Relaxed surfaces of Ge15Se2 (P-3m1)

Miller indices refer to the conventional cell with roughly a = 4.0 Å, c = 28.1 Å. A slab's termination, or an adsorbate's site, needn't be the most stable one. Unless it was free, the lattice is the bulk crystal's, which may come from another functional.

A (0001) slab (30 Ge and 4 Se atoms), relaxed in r2SCAN+rVV10:
34
Lattice="4.0176 0 0 0 6.9586 0 0 0 42.0033" pbc="T T F"
Ge 0 0.167 7.441
Se 0 2.359 8.455
Se 2.009 5.774 8.472
Ge 0 2.284 10.806
Ge 2.009 5.817 10.878
Ge 0 4.609 11.601
Ge 2.009 1.175 11.655
Ge 2.009 1.15 14.095
Ge 0 4.625 14.062
Ge 2.009 3.474 14.889
Ge 0 6.943 14.891
Ge 2.009 3.477 17.339
Ge 0 6.95 17.34
Ge 0 2.314 18.144
Ge 2.009 5.795 18.152
Ge 0 2.318 20.595
Ge 2.009 5.8 20.6
Ge 2.009 1.161 21.409
Ge 0 4.638 21.403
Ge 2.009 1.165 23.859
Ge 0 4.643 23.851
Ge 0 0.002 24.665
Ge 2.009 3.488 24.663
Ge 0 0.006 27.114
Ge 2.009 3.495 27.113
Ge 0 2.329 27.908
Ge 2.009 5.812 27.942
Ge 0 2.304 30.348
Ge 2.009 5.829 30.403
Ge 0 4.62 31.126
Ge 2.009 1.196 31.198
Se 2.009 1.121 33.549
Se 0 4.664 33.531
Ge 2.009 3.313 34.562

A (12-32) slab (120 Ge and 16 Se atoms), relaxed in r2SCAN+rVV10:
136
Lattice="10.6294 0 0 3.037 28.2261 0 0 0 24.2793" pbc="T T F"
Ge 6.545 20.011 6.778
Ge 8.788 23.346 6.756
Ge 4.644 15.945 7.2
Se 11.37 26.288 7.203
Ge 11.748 11.88 7.287
Ge 6.921 10.573 7.504
Ge 6.259 17.714 7.734
Ge 8.536 21.085 7.747
Ge 11.384 16.844 7.757
Se 2.396 1.635 7.857
Ge 4.867 4.638 7.857
Ge 5.108 23.737 7.926
Ge 10.785 24.168 7.905
Ge 0.127 0.18 7.952
Ge 9.311 11.262 8.294
Ge 11.52 14.336 8.334
Se 7.61 26.743 8.295
Ge 2.542 3.905 8.355
Ge 4.601 7.043 8.433
Ge 3.07 17.531 8.503
Ge 9.055 3.939 8.581
Ge 6.61 8.414 8.599
Ge 5.302 21.305 8.556
Ge 9.259 13.618 8.738
Ge 3.236 19.975 8.675
Ge 7.43 24.329 8.664
Ge 9.927 27.801 8.675
Ge 11.19 7.339 8.878
Ge 2.843 10.781 8.991
Ge 5.192 14.155 9.098
Ge 5.244 11.588 9.235
Se 9.236 1.587 9.371
Ge 0.586 4.921 9.389
Ge 2.766 8.312 9.352
Ge 7.738 17.163 9.549
Ge 9.911 20.252 9.567
Ge 10.107 17.81 9.726
Ge 7.445 14.783 9.816
Ge 12.2 23.598 9.803
Ge 3.869 24.499 9.932
Ge 3.287 0.109 9.977
Ge 12.171 21.131 10.032
Se 3.881 26.998 10.011
Se 5.44 1.739 10.291
Ge 5.341 4.163 10.31
Ge 7.721 4.844 10.533
Ge 7.716 7.318 10.452
Ge 9.9 10.703 10.63
Ge 1.521 13.956 10.692
Ge 9.959 8.253 10.778
Ge 3.774 17.293 10.889
Ge 6.003 20.587 10.873
Ge 8.298 23.803 10.906
Ge 1.567 11.53 10.95
Ge 3.801 14.828 11.019
Se 10.639 26.975 11.009
Ge 6.058 18.155 11.094
Ge 8.326 21.366 11.18
Ge 10.569 24.578 11.402
Ge 1.497 4.31 11.64
Ge 3.777 7.54 11.607
Ge 5.995 10.936 11.571
Ge 10.03 0.529 11.726
Se 1.644 1.895 11.871
Ge 6.046 8.475 11.915
Ge 3.811 5.082 11.996
Ge 8.36 14.087 11.986
Ge 10.701 17.417 12.09
Ge 8.28 11.667 12.189
Ge 10.621 14.997 12.293
Ge 4.541 24.002 12.283
Ge 2.306 20.609 12.364
Se 6.708 27.189 12.408
Ge 5.914 0.329 12.554
Ge 6.855 24.773 12.639
Ge 2.357 18.148 12.708
Ge 4.574 21.544 12.672
Ge 8.412 4.505 12.878
Ge 10.655 7.718 13.1
Ge 2.294 10.928 13.185
Se 8.342 2.109 13.27
Ge 4.551 14.255 13.26
Ge 6.785 17.554 13.329
Ge 10.683 5.281 13.373
Ge 2.349 8.497 13.406
Ge 4.577 11.791 13.39
Ge 9.022 20.83 13.502
Ge 6.831 15.127 13.587
Ge 9.081 18.381 13.649
Ge 11.26 24.24 13.747
Ge 11.266 21.765 13.828
Ge 3.011 24.921 13.97
Se 13.541 27.345 13.988
Ge 6.81 7.953 14.247
Ge 2.028 0.748 14.302
Se 4.471 2.086 14.268
Ge 4.483 4.585 14.347
Ge 6.781 5.486 14.476
Ge 11.536 14.301 14.463
Ge 8.875 11.274 14.553
Ge 9.071 8.832 14.712
Ge 11.243 11.921 14.73
Ge 5.586 20.772 14.927
Ge 7.766 24.162 14.891
Se 9.745 27.497 14.909
Ge 3.107 17.496 15.044
Ge 3.16 14.929 15.181
Ge 5.509 18.303 15.288
Ge 7.791 21.745 15.401
Ge 9.722 15.466 15.541
Ge 9.054 1.283 15.604
Ge 0.921 4.754 15.616
Ge 5.115 9.108 15.604
Ge 3.05 7.779 15.723
Ge 12.371 20.67 15.68
Ge 9.926 25.144 15.699
Ge 5.282 11.553 15.776
Ge 3.751 22.041 15.846
Ge 7.461 14.748 15.945
Ge 5.81 25.179 15.925
Se 0.742 2.341 15.985
Ge 9.67 17.822 15.985
Ge 5.188 0.678 16.327
Ge 8.196 4.916 16.375
Ge 3.244 5.347 16.353
Ge 3.485 24.446 16.422
Se 5.956 27.449 16.422
Ge 10.445 7.998 16.533
Ge 2.093 11.37 16.545
Ge 7.597 12.24 16.522
Ge 12.06 18.511 16.775
Ge 7.233 17.203 16.993
Se 7.611 2.796 17.077
Ge 3.707 13.139 17.08
Ge 10.193 5.738 17.524
Ge 1.807 9.073 17.502

A (10-13) slab (120 Ge and 16 Se atoms), relaxed in r2SCAN+rVV10 with the first 46 atoms held:
136
Lattice="8.0351 0 0 2.0088 29.9791 0 0 0 26.9464" pbc="T T F"
Ge 4.018 5.877 11.607
Ge 8.035 5.877 11.607
Ge 2.009 16.251 11.749
Ge 6.026 16.251 11.749
Se 2.009 29.791 11.829
Se 6.026 29.791 11.829
Ge 2.009 10.094 11.936
Ge 6.026 10.094 11.936
Se 4.018 26.533 11.856
Se 8.035 26.533 11.856
Ge 4.018 20.468 12.078
Ge 8.035 20.468 12.078
Ge 4.018 2.036 12.655
Ge 8.035 2.036 12.655
Ge 2.009 12.39 12.789
Ge 6.026 12.39 12.789
Ge 4.018 22.767 12.932
Ge 8.035 22.767 12.932
Ge 2.009 6.233 12.977
Ge 6.026 6.233 12.977
Ge 4.018 16.604 13.117
Ge 8.035 16.604 13.117
Ge 2.009 27.556 13.473
Ge 6.026 27.556 13.473
Ge 2.009 8.529 13.829
Ge 6.026 8.529 13.829
Ge 2.009 2.367 14.015
Ge 6.026 2.367 14.015
Ge 4.018 18.9 13.97
Ge 8.035 18.9 13.97
Ge 4.018 12.743 14.157
Ge 8.035 12.743 14.157
Ge 2.009 23.097 14.291
Ge 6.026 23.097 14.291
Ge 2.009 4.665 14.869
Ge 6.026 4.665 14.869
Ge 4.018 15.04 15.01
Ge 8.035 15.04 15.01
Se 2.009 25.322 15.118
Se 6.026 25.322 15.118
Se 4.018 28.58 15.09
Se 8.035 28.58 15.09
Ge 4.018 8.882 15.198
Ge 8.035 8.882 15.198
Ge 2.009 19.257 15.339
Ge 6.026 19.257 15.339
Ge 1.476 5.121 7.233
Ge 1.999 10.016 7.159
Ge 0.042 0.26 7.25
Ge 3.943 20.407 7.301
Ge 8.66 15.431 7.415
Ge 2.487 25.654 7.475
Ge 7.081 5.431 7.923
Ge 6.076 10.207 7.993
Ge 8.016 20.362 8.104
Ge 1.976 7.483 8.231
Ge 3.032 15.641 8.169
Ge 4.931 25.636 8.239
Se 2.089 1.168 8.396
Ge 6.015 7.622 8.418
Ge 3.986 17.922 8.436
Se 5.919 27.69 8.439
Se 6.024 1.197 8.466
Ge 8.064 17.743 8.532
Ge 3.849 11.143 8.555
Ge 8.246 11.226 8.564
Se 2.015 27.869 8.59
Ge 5.837 21.423 8.695
Ge 2.106 21.523 8.69
Ge 1.936 3.48 9.24
Ge 6.106 3.462 9.342
Ge 8.089 13.714 9.337
Ge 3.986 13.594 9.408
Ge 2.022 24.002 9.452
Ge 5.994 23.816 9.573
Ge 3.936 7.451 9.73
Ge 8.125 7.513 9.808
Ge 5.994 17.793 9.868
Ge 2.013 17.899 9.968
Ge 4.081 28.783 9.972
Ge 8.055 28.98 10.309
Ge 4.026 9.735 10.605
Ge 8.008 9.818 10.613
Ge 3.994 3.6 10.662
Ge 8.071 3.589 10.785
Ge 6.05 13.944 10.795
Ge 6.032 20.065 10.755
Ge 2.017 20.181 10.774
Ge 1.989 13.92 10.88
Ge 8.056 24.288 10.924
Ge 3.957 24.241 11.003
Ge 2.069 0.892 15.944
Ge 6.006 0.845 16.022
Ge 4.038 11.214 16.067
Ge 4.01 4.952 16.173
Ge 8.029 5.068 16.192
Ge 8.012 11.19 16.151
Ge 5.991 21.545 16.161
Ge 6.054 15.315 16.333
Ge 2 15.399 16.342
Ge 2.033 21.534 16.284
Ge 8.016 26.133 16.638
Ge 4.014 7.235 16.979
Ge 3.955 26.33 16.975
Ge 8.068 7.341 17.079
Ge 5.936 17.621 17.138
Ge 2.09 17.682 17.217
Ge 8.068 1.318 17.374
Ge 4.004 1.132 17.495
Ge 2.041 11.54 17.539
Ge 5.972 11.42 17.609
Ge 7.956 21.671 17.604
Ge 4.09 21.653 17.706
Ge 3.92 3.61 18.257
Ge 8.224 3.71 18.251
Ge 5.997 7.391 18.415
Ge 5.816 13.908 18.382
Ge 2.178 13.991 18.391
Se 6.02 27.243 18.357
Ge 2.04 7.211 18.51
Ge 8.046 17.511 18.528
Se 8.038 23.937 18.481
Se 3.937 23.965 18.55
Se 2.116 27.423 18.508
Ge 4.051 17.651 18.715
Ge 3.105 29.476 18.708
Ge 6.045 4.772 18.842
Ge 2.994 9.493 18.778
Ge 7.985 14.927 18.953
Ge 6.98 19.702 19.023
Ge 5.401 9.702 19.531
Ge 5.548 29.458 19.471
Ge 2.083 4.726 19.645
Ge 4.551 20.012 19.714
Ge 5.985 24.874 19.696
Ge 4.027 15.118 19.787

A (21-30) slab (120 Ge and 16 Se atoms), relaxed in r2SCAN+rVV10:
136
Lattice="10.6294 0 0 0 28.1033 0 0 0 23.9821" pbc="T T F"
Se 0.273 25.927 6.786
Ge 2.849 10.585 6.939
Ge 10.364 14.162 7.033
Ge 10.574 4.49 7.069
Ge 3.107 17.189 7.086
Ge 5.509 3.932 7.336
Ge 5.252 23.361 7.328
Ge 5.375 13.783 7.444
Ge 0.718 6.781 7.538
Ge 3.187 0.195 7.647
Ge 0.72 16.351 7.555
Ge 10.14 23.906 7.581
Se 5.457 1.473 7.727
Ge 2.695 8.237 7.743
Ge 3.046 19.521 7.938
Ge 8.046 4.579 8.118
Ge 4.845 11.476 8.142
Ge 7.885 14.342 8.115
Ge 4.937 21.057 8.247
Se 7.39 26.377 8.188
Ge 9.729 10.692 8.257
Ge 9.708 20.298 8.393
Ge 7.568 24.023 8.351
Ge 9.67 27.396 8.396
Ge 7.826 6.892 8.722
Ge 9.832 8.257 8.719
Ge 7.79 16.646 8.8
Ge 9.884 17.85 8.83
Ge 1.589 3.955 9.006
Ge 1.442 11.234 8.985
Ge 1.42 13.761 9.018
Ge 1.443 23.262 9.076
Se 1.606 1.503 9.202
Ge 4.005 4.636 9.302
Ge 1.378 20.811 9.251
Ge 3.795 24.209 9.324
Ge 3.837 14.431 9.402
Ge 3.823 7.073 9.56
Ge 3.734 16.965 9.58
Se 3.752 26.66 9.591
Ge 6.166 0.306 9.898
Ge 6.148 10.425 9.927
Ge 6.066 7.97 9.991
Ge 6.028 17.679 10.103
Ge 6.154 20.12 10.124
Se 8.414 1.518 10.306
Ge 8.44 11.256 10.309
Ge 8.431 3.917 10.495
Ge 8.359 13.717 10.493
Ge 8.457 20.927 10.456
Ge 8.27 23.36 10.601
Se 10.564 26.528 10.69
Ge 0.036 7.101 10.813
Ge 0.115 4.628 10.866
Ge 0.018 14.454 10.916
Ge 10.572 24.117 10.881
Ge 10.62 16.897 11.02
Ge 2.27 10.446 11.171
Ge 2.29 7.99 11.293
Ge 2.246 20.121 11.439
Ge 2.419 0.253 11.465
Ge 2.287 17.669 11.456
Ge 4.611 3.95 11.612
Ge 4.557 11.231 11.656
Ge 4.547 13.684 11.692
Ge 4.476 23.477 11.676
Se 4.681 1.542 11.779
Ge 4.513 21.005 11.787
Ge 6.876 7.098 12.195
Se 6.708 26.562 12.203
Ge 6.913 4.626 12.306
Ge 6.842 14.419 12.29
Ge 6.832 16.873 12.326
Ge 6.777 24.153 12.37
Ge 9.143 7.983 12.543
Ge 9.102 10.434 12.526
Ge 8.97 27.85 12.517
Ge 9.099 20.113 12.689
Ge 9.118 17.657 12.811
Ge 0.769 11.206 12.962
Ge 0.816 3.986 13.101
Ge 0.741 13.649 13.066
Ge 0.644 23.475 13.116
Ge 0.723 21.002 13.169
Se 0.825 1.576 13.292
Ge 3.119 4.744 13.381
Ge 2.932 7.177 13.526
Ge 3.029 14.386 13.49
Ge 2.957 24.186 13.487
Ge 2.949 16.848 13.673
Se 2.975 26.585 13.676
Ge 5.235 7.983 13.858
Ge 5.361 10.424 13.879
Ge 5.323 20.133 13.991
Ge 5.241 17.678 14.055
Ge 5.223 27.798 14.084
Se 7.637 1.443 14.391
Ge 7.655 11.139 14.402
Ge 7.566 21.03 14.422
Ge 7.551 13.673 14.58
Ge 7.594 3.894 14.658
Ge 10.011 7.293 14.731
Ge 7.384 23.467 14.681
Se 9.783 26.6 14.78
Ge 9.946 4.842 14.906
Ge 9.968 14.343 14.964
Ge 9.947 16.869 14.997
Ge 9.8 24.148 14.976
Ge 1.505 10.253 15.153
Ge 3.599 11.458 15.182
Ge 1.557 19.846 15.263
Ge 3.563 21.211 15.26
Ge 1.718 0.707 15.586
Ge 3.82 4.08 15.631
Ge 1.681 7.805 15.589
Ge 6.452 7.046 15.735
Ge 1.66 17.412 15.725
Se 3.999 1.726 15.795
Ge 6.543 16.628 15.84
Ge 3.504 13.761 15.867
Ge 3.343 23.524 15.864
Ge 8.343 8.582 16.044
Ge 8.694 19.867 16.239
Se 5.932 26.631 16.255
Ge 8.202 27.908 16.335
Ge 1.249 4.197 16.401
Ge 0.039 11.752 16.427
Ge 0.041 21.322 16.444
Ge 6.014 14.32 16.538
Ge 5.88 24.172 16.646
Ge 6.137 4.742 16.654
Ge 8.281 10.915 16.896
Ge 1.025 13.941 16.949
Ge 0.814 23.613 16.913
Ge 8.539 17.518 17.043
Se 0.486 2.176 17.196

A (11-22) slab (90 Ge and 12 Se atoms), relaxed in r2SCAN+rVV10:
102
Lattice="6.9586 0 0 0 28.389 0 0 0 27.389" pbc="T T F"
Se 2.203 1.779 6.815
Ge 5.008 4.627 7.004
Ge 0.266 7.812 7.484
Ge 2.803 3.79 7.704
Ge 5.082 6.809 8.157
Ge 2.13 13.822 8.367
Ge 3.3 0.33 8.575
Ge 0.248 9.984 8.621
Se 5.635 1.203 8.72
Ge 2.149 11.394 8.771
Ge 4.485 16.961 8.805
Ge 5.799 3.576 9.167
Ge 4.301 14.563 9.278
Ge 6.705 20.203 9.34
Ge 1.179 4.378 9.418
Ge 1.12 6.824 9.668
Ge 3.476 7.568 9.82
Ge 6.596 17.77 9.77
Ge 4.908 24.024 9.764
Ge 3.486 9.983 10.224
Ge 1.991 20.807 10.183
Ge 5.774 10.825 10.373
Se 4.474 26.354 10.413
Ge 2.726 23.046 10.488
Ge 5.822 13.252 10.646
Ge 6.667 27.812 10.564
Ge 1.201 14.009 10.712
Se 2.226 1.027 10.754
Ge 1.185 16.458 11.091
Ge 3.535 17.204 11.133
Ge 2.411 3.359 11.277
Ge 4.746 4.061 11.335
Ge 3.518 19.616 11.625
Ge 4.671 6.486 11.715
Ge 5.814 20.555 11.69
Ge 0.021 7.312 11.809
Ge 5.606 23.004 11.987
Ge 1.041 23.754 12.118
Ge 0.003 9.72 12.241
Ge 2.319 10.523 12.329
Se 1.028 26.107 12.486
Ge 2.319 12.955 12.634
Ge 3.358 27.45 12.578
Se 5.858 0.542 12.789
Ge 4.643 13.748 12.757
Ge 4.646 16.168 13.051
Ge 5.887 2.931 13.197
Ge 6.952 16.996 13.193
Ge 1.243 3.743 13.394
Ge 6.945 19.428 13.558
Ge 1.167 6.186 13.677
Ge 2.312 20.213 13.712
Ge 3.492 6.971 13.831
Ge 2.236 22.656 13.995
Ge 3.486 9.403 14.196
Ge 4.551 23.469 14.192
Ge 5.791 10.231 14.338
Ge 5.795 12.652 14.632
Se 4.58 25.857 14.6
Ge 1.16 13.444 14.755
Ge 0.121 27.338 14.811
Se 2.451 0.292 14.903
Ge 1.16 15.876 15.06
Ge 3.476 16.679 15.148
Ge 2.439 2.645 15.271
Ge 4.832 3.395 15.402
Ge 3.458 19.087 15.58
Ge 4.624 5.844 15.699
Ge 5.767 19.913 15.674
Ge 6.92 6.783 15.764
Ge 5.692 22.338 16.054
Ge 1.069 23.04 16.112
Ge 6.903 9.195 16.256
Ge 2.294 9.941 16.298
Se 1.253 25.372 16.635
Ge 2.278 12.39 16.677
Ge 4.616 13.147 16.743
Ge 3.771 26.976 16.825
Ge 0.754 3.353 16.901
Se 5.964 0.045 16.976
Ge 4.664 15.574 17.016
Ge 1.489 5.592 17.206
Ge 6.952 16.416 17.165
Ge 5.53 2.375 17.625
Ge 3.842 8.629 17.619
Ge 0.004 18.831 17.569
Ge 2.359 19.576 17.721
Ge 3.733 6.196 18.049
Ge 2.301 22.022 17.971
Ge 6.137 11.837 18.111
Ge 4.639 22.823 18.222
Ge 5.953 9.439 18.584
Ge 1.33 15.005 18.618
Se 4.803 25.196 18.669
Ge 3.231 16.415 18.768
Ge 0.18 26.069 18.814
Ge 1.349 12.577 19.022
Ge 5.356 19.59 19.232
Ge 0.676 22.609 19.685
Ge 3.213 18.587 19.905
Ge 5.43 21.772 20.385
Se 1.277 24.62 20.574

A (12-33) slab (120 Ge and 16 Se atoms), relaxed in r2SCAN+rVV10:
136
Lattice="10.6294 0 0 -0.7592 28.3789 0 0 0 23.4609" pbc="T T F"
Ge 8.803 23.422 6.453
Ge 4.479 16.798 6.707
Ge 6.655 20.086 6.677
Ge -0.045 10.339 6.754
Ge 2.245 13.549 6.774
Se 0.698 26.475 6.798
Se 6.151 1.445 7.307
Ge 8.769 4.33 7.281
Ge 3.819 0.037 7.463
Ge 8.602 21.239 7.586
Ge 5.065 23.781 7.615
Ge 0.119 24.388 7.581
Ge 8.502 6.736 7.763
Ge 1.904 11.39 7.838
Ge 4.17 14.635 7.808
Ge 0.559 17.084 7.828
Ge 6.361 17.917 7.774
Ge 6.437 3.666 7.851
Ge -0.202 8.193 7.912
Se 7.589 26.785 7.931
Ge 2.225 3.839 8
Ge 6.728 10.517 8.021
Ge 9.181 13.639 8.285
Ge 7.383 24.385 8.345
Ge 9.869 27.977 8.312
Ge 2.89 17.788 8.388
Ge 3.131 20.222 8.406
Ge 5.292 21.383 8.354
Ge 0.788 14.686 8.491
Ge 9.062 11.175 8.649
Ge 4.71 7.031 8.809
Ge 6.845 8.171 8.836
Se 2.38 1.514 8.901
Ge 4.446 4.642 8.88
Ge 7.018 -0.001 9.512
Ge 9.853 20.415 9.501
Ge 1.503 23.83 9.5
Ge 7.681 17.131 9.628
Ge 3.84 24.632 9.597
Se 3.857 27.112 9.556
Ge 5.408 13.84 9.722
Ge 1.476 21.388 9.743
Ge 9.218 4.152 9.81
Ge 3.144 10.636 9.777
Ge 9.984 17.975 9.801
Se 9.131 1.75 9.855
Ge 0.862 7.239 9.874
Ge 7.714 14.681 9.929
Ge 0.975 4.781 10.002
Ge 5.474 11.399 9.991
Ge 3.084 8.221 10.123
Ge 8.244 23.977 10.617
Se -0.005 27.152 10.629
Ge 5.986 20.703 10.663
Ge 3.717 17.462 10.767
Ge 1.459 14.135 10.866
Ge 9.878 10.828 10.98
Ge 8.258 21.572 11.029
Ge 7.626 7.508 11.142
Ge 6.017 18.28 11.103
Ge -0.121 24.783 11.098
Ge 5.367 4.274 11.189
Ge 3.744 15.016 11.158
Ge 3.188 0.528 11.326
Ge 1.517 11.717 11.306
Ge 9.913 8.405 11.413
Se 5.452 1.891 11.476
Ge 7.679 5.071 11.495
Ge 2.235 20.888 12.048
Ge 4.469 24.222 11.966
Se 6.696 27.402 11.985
Ge 9.72 0.386 12.135
Ge 0.001 17.576 12.155
Ge 8.404 14.277 12.303
Ge 4.522 21.785 12.319
Ge 6.781 25.019 12.272
Ge 1.639 4.51 12.363
Ge 3.89 7.721 12.432
Ge 6.131 11.013 12.357
Ge 2.27 18.465 12.481
Ge 0.06 15.158 12.595
Ge 8.43 11.831 12.694
Se 1.523 2.141 12.832
Ge 3.904 5.316 12.844
Ge 6.162 8.59 12.798
Ge 9.064 21.072 13.337
Ge 4.434 14.612 13.532
Ge 6.674 17.894 13.47
Ge 0.543 24.512 13.458
Ge 0.656 22.054 13.587
Se 3.017 27.542 13.606
Ge 0.042 7.905 13.718
Ge 2.164 11.318 13.66
Ge 6.74 15.453 13.739
Ge 9.004 18.657 13.684
Ge 2.93 25.141 13.651
Ge 4.467 12.162 13.833
Ge 5.89 0.915 13.949
Se 8.291 2.181 13.905
Ge 8.308 4.661 13.864
Ge 0.016 5.462 13.961
Ge 2.295 8.878 13.96
Ge 5.303 21.122 14.625
Ge 7.702 24.651 14.581
Se 9.768 27.779 14.56
Ge 7.438 22.262 14.652
Ge 3.086 18.118 14.812
Ge 0.73 14.607 14.97
Ge 2.279 1.316 15.149
Ge 4.765 4.908 15.115
Ge 6.856 7.91 15.107
Ge 9.017 9.071 15.054
Ge 9.258 11.505 15.073
Ge 2.966 15.654 15.176
Ge 5.42 18.776 15.439
Se 4.559 2.508 15.53
Ge 1.72 21.1 15.549
Ge 9.923 25.454 15.461
Ge 0.959 12.209 15.633
Ge -0.385 17.903 15.623
Ge 5.711 25.627 15.61
Ge 5.787 11.376 15.687
Ge 7.978 14.658 15.653
Ge 3.646 22.557 15.698
Ge 7.083 5.512 15.846
Ge 1.399 4.905 15.88
Ge 3.546 8.054 15.875
Ge 9.088 0.877 15.998
Ge 3.379 24.963 16.18
Se 5.997 27.848 16.154
Se 0.821 2.818 16.663
Ge 9.903 15.744 16.687
Ge 1.564 18.954 16.707
Ge 5.493 9.207 16.784
Ge 7.669 12.495 16.754
Ge 3.345 5.871 17.008

A (01-13) slab (60 Ge and 8 Se atoms), relaxed in r2SCAN+rVV10:
68
Lattice="4.0176 0 0 -2.0088 29.9791 0 0 0 24.7991" pbc="T T F"
Ge 2.006 22.065 6.542
Ge 2.007 15.265 6.631
Ge 2.008 8.376 6.681
Se -0.002 25.298 6.825
Ge -0.003 5.078 6.981
Ge 2.007 26.831 7.422
Ge -0.001 11.734 7.651
Ge -0.002 18.588 7.662
Ge -0.002 22.998 7.672
Ge -0.001 9.337 7.782
Ge -0.001 16.185 7.78
Ge 2.006 6.204 7.874
Ge 2.008 13.115 7.915
Ge 2.007 19.971 7.91
Se -0.003 29.307 7.996
Ge 2.007 1.578 8.099
Ge -0.002 2.937 8.192
Se 2.008 26.841 9.987
Ge -0.002 23.415 10.106
Ge 0 9.807 10.285
Ge 0 16.682 10.285
Ge 2.009 6.268 10.373
Ge 2.008 13.211 10.383
Ge 2.009 20.081 10.396
Ge 0 28.85 10.604
Ge 0.002 2.924 10.675
Ge 2.007 24.582 10.85
Ge 0 7.474 11.13
Ge 2.008 10.915 11.184
Ge 0 14.371 11.172
Ge 2.009 17.785 11.172
Ge 0 21.237 11.199
Se 0.001 0.584 11.322
Ge 2.01 4.064 11.492
Ge 2.007 24.704 13.307
Se -0.001 28.183 13.477
Ge 0 7.531 13.6
Ge 2.009 10.982 13.628
Ge 0 14.396 13.627
Ge 2.009 17.853 13.615
Ge 0 21.294 13.669
Ge 2.011 4.186 13.949
Ge -0.002 25.843 14.124
Ge 2.009 29.897 14.195
Ge 2.009 8.687 14.403
Ge 2.009 15.557 14.416
Ge 2.009 22.5 14.426
Ge 0 12.086 14.514
Ge 0 18.961 14.514
Ge 0.002 5.353 14.693
Se 2.009 1.927 14.812
Ge 0.002 25.831 16.607
Ge 2.011 27.19 16.7
Se 2.012 29.44 16.803
Ge 2.01 8.796 16.889
Ge 2.01 15.653 16.884
Ge 2.011 22.564 16.925
Ge 0.001 12.582 17.02
Ge 0.001 19.431 17.017
Ge 0.002 5.769 17.127
Ge 0.002 10.18 17.137
Ge 0.001 17.034 17.148
Ge 2.011 1.936 17.377
Ge 0.003 23.69 17.818
Se 0.002 3.47 17.974
Ge 2.01 20.392 18.118
Ge 2.01 13.502 18.168
Ge 2.011 6.702 18.257

A (01-13) slab (60 Ge and 8 Se atoms), relaxed in r2SCAN+rVV10:
68
Lattice="4.0176 0 0 -2.0088 29.9791 0 0 0 24.7991" pbc="T T F"
Ge 2.007 8.327 6.635
Ge 2.008 15.222 6.635
Ge 2.009 22.006 6.592
Ge -0.001 5.025 6.919
Se 0 25.243 6.865
Ge 2.009 26.783 7.444
Ge -0.001 11.692 7.644
Ge -0.002 9.296 7.707
Ge 0 18.544 7.745
Ge 0 22.946 7.728
Ge 2.008 6.15 7.816
Ge -0.001 16.145 7.773
Ge 2.008 13.072 7.92
Ge 2.009 19.935 7.999
Se 0 29.264 8.002
Ge 2.007 1.536 8.086
Ge -0.002 2.899 8.156
Se 2.008 26.826 10.011
Ge 0.001 9.834 10.225
Ge -0.001 23.399 10.157
Ge 2.009 6.27 10.307
Ge 0 16.708 10.299
Ge 2.009 13.229 10.373
Ge 2.008 20.089 10.467
Ge 0.001 2.923 10.639
Ge -0.001 28.84 10.613
Ge 2.008 24.574 10.892
Ge 0 7.485 11.054
Ge 2.01 10.928 11.146
Ge 0 14.381 11.168
Ge 2.009 17.791 11.213
Se 0 0.586 11.308
Ge -0.001 21.236 11.276
Ge 2.01 4.074 11.448
Ge 2.008 24.694 13.351
Ge 0.001 7.532 13.523
Se 0 28.182 13.491
Ge 2.008 10.976 13.586
Ge 0 14.387 13.631
Ge 2.008 17.84 13.653
Ge 0 21.283 13.745
Ge 2.01 4.193 13.907
Ge -0.001 25.844 14.16
Ge 2.01 29.906 14.186
Ge 2.009 8.679 14.332
Ge 2.009 15.538 14.426
Ge 0 12.06 14.5
Ge 2.008 22.497 14.492
Ge 0.001 5.368 14.642
Ge -0.001 18.934 14.574
Se 2.009 1.941 14.788
Ge 0.002 25.868 16.644
Ge 2.011 27.231 16.713
Ge 2.009 8.833 16.8
Se 2.009 29.483 16.797
Ge 2.009 15.696 16.879
Ge 0.001 12.623 17.026
Ge 2.01 22.618 16.983
Ge 0 5.822 17.071
Ge 0 10.224 17.054
Ge 0.002 19.472 17.092
Ge 0.001 17.076 17.155
Ge 2.009 1.985 17.355
Se 0 3.525 17.934
Ge 0.001 23.742 17.88
Ge 2.009 6.762 18.207
Ge 2.01 13.546 18.164
Ge 2.01 20.44 18.164
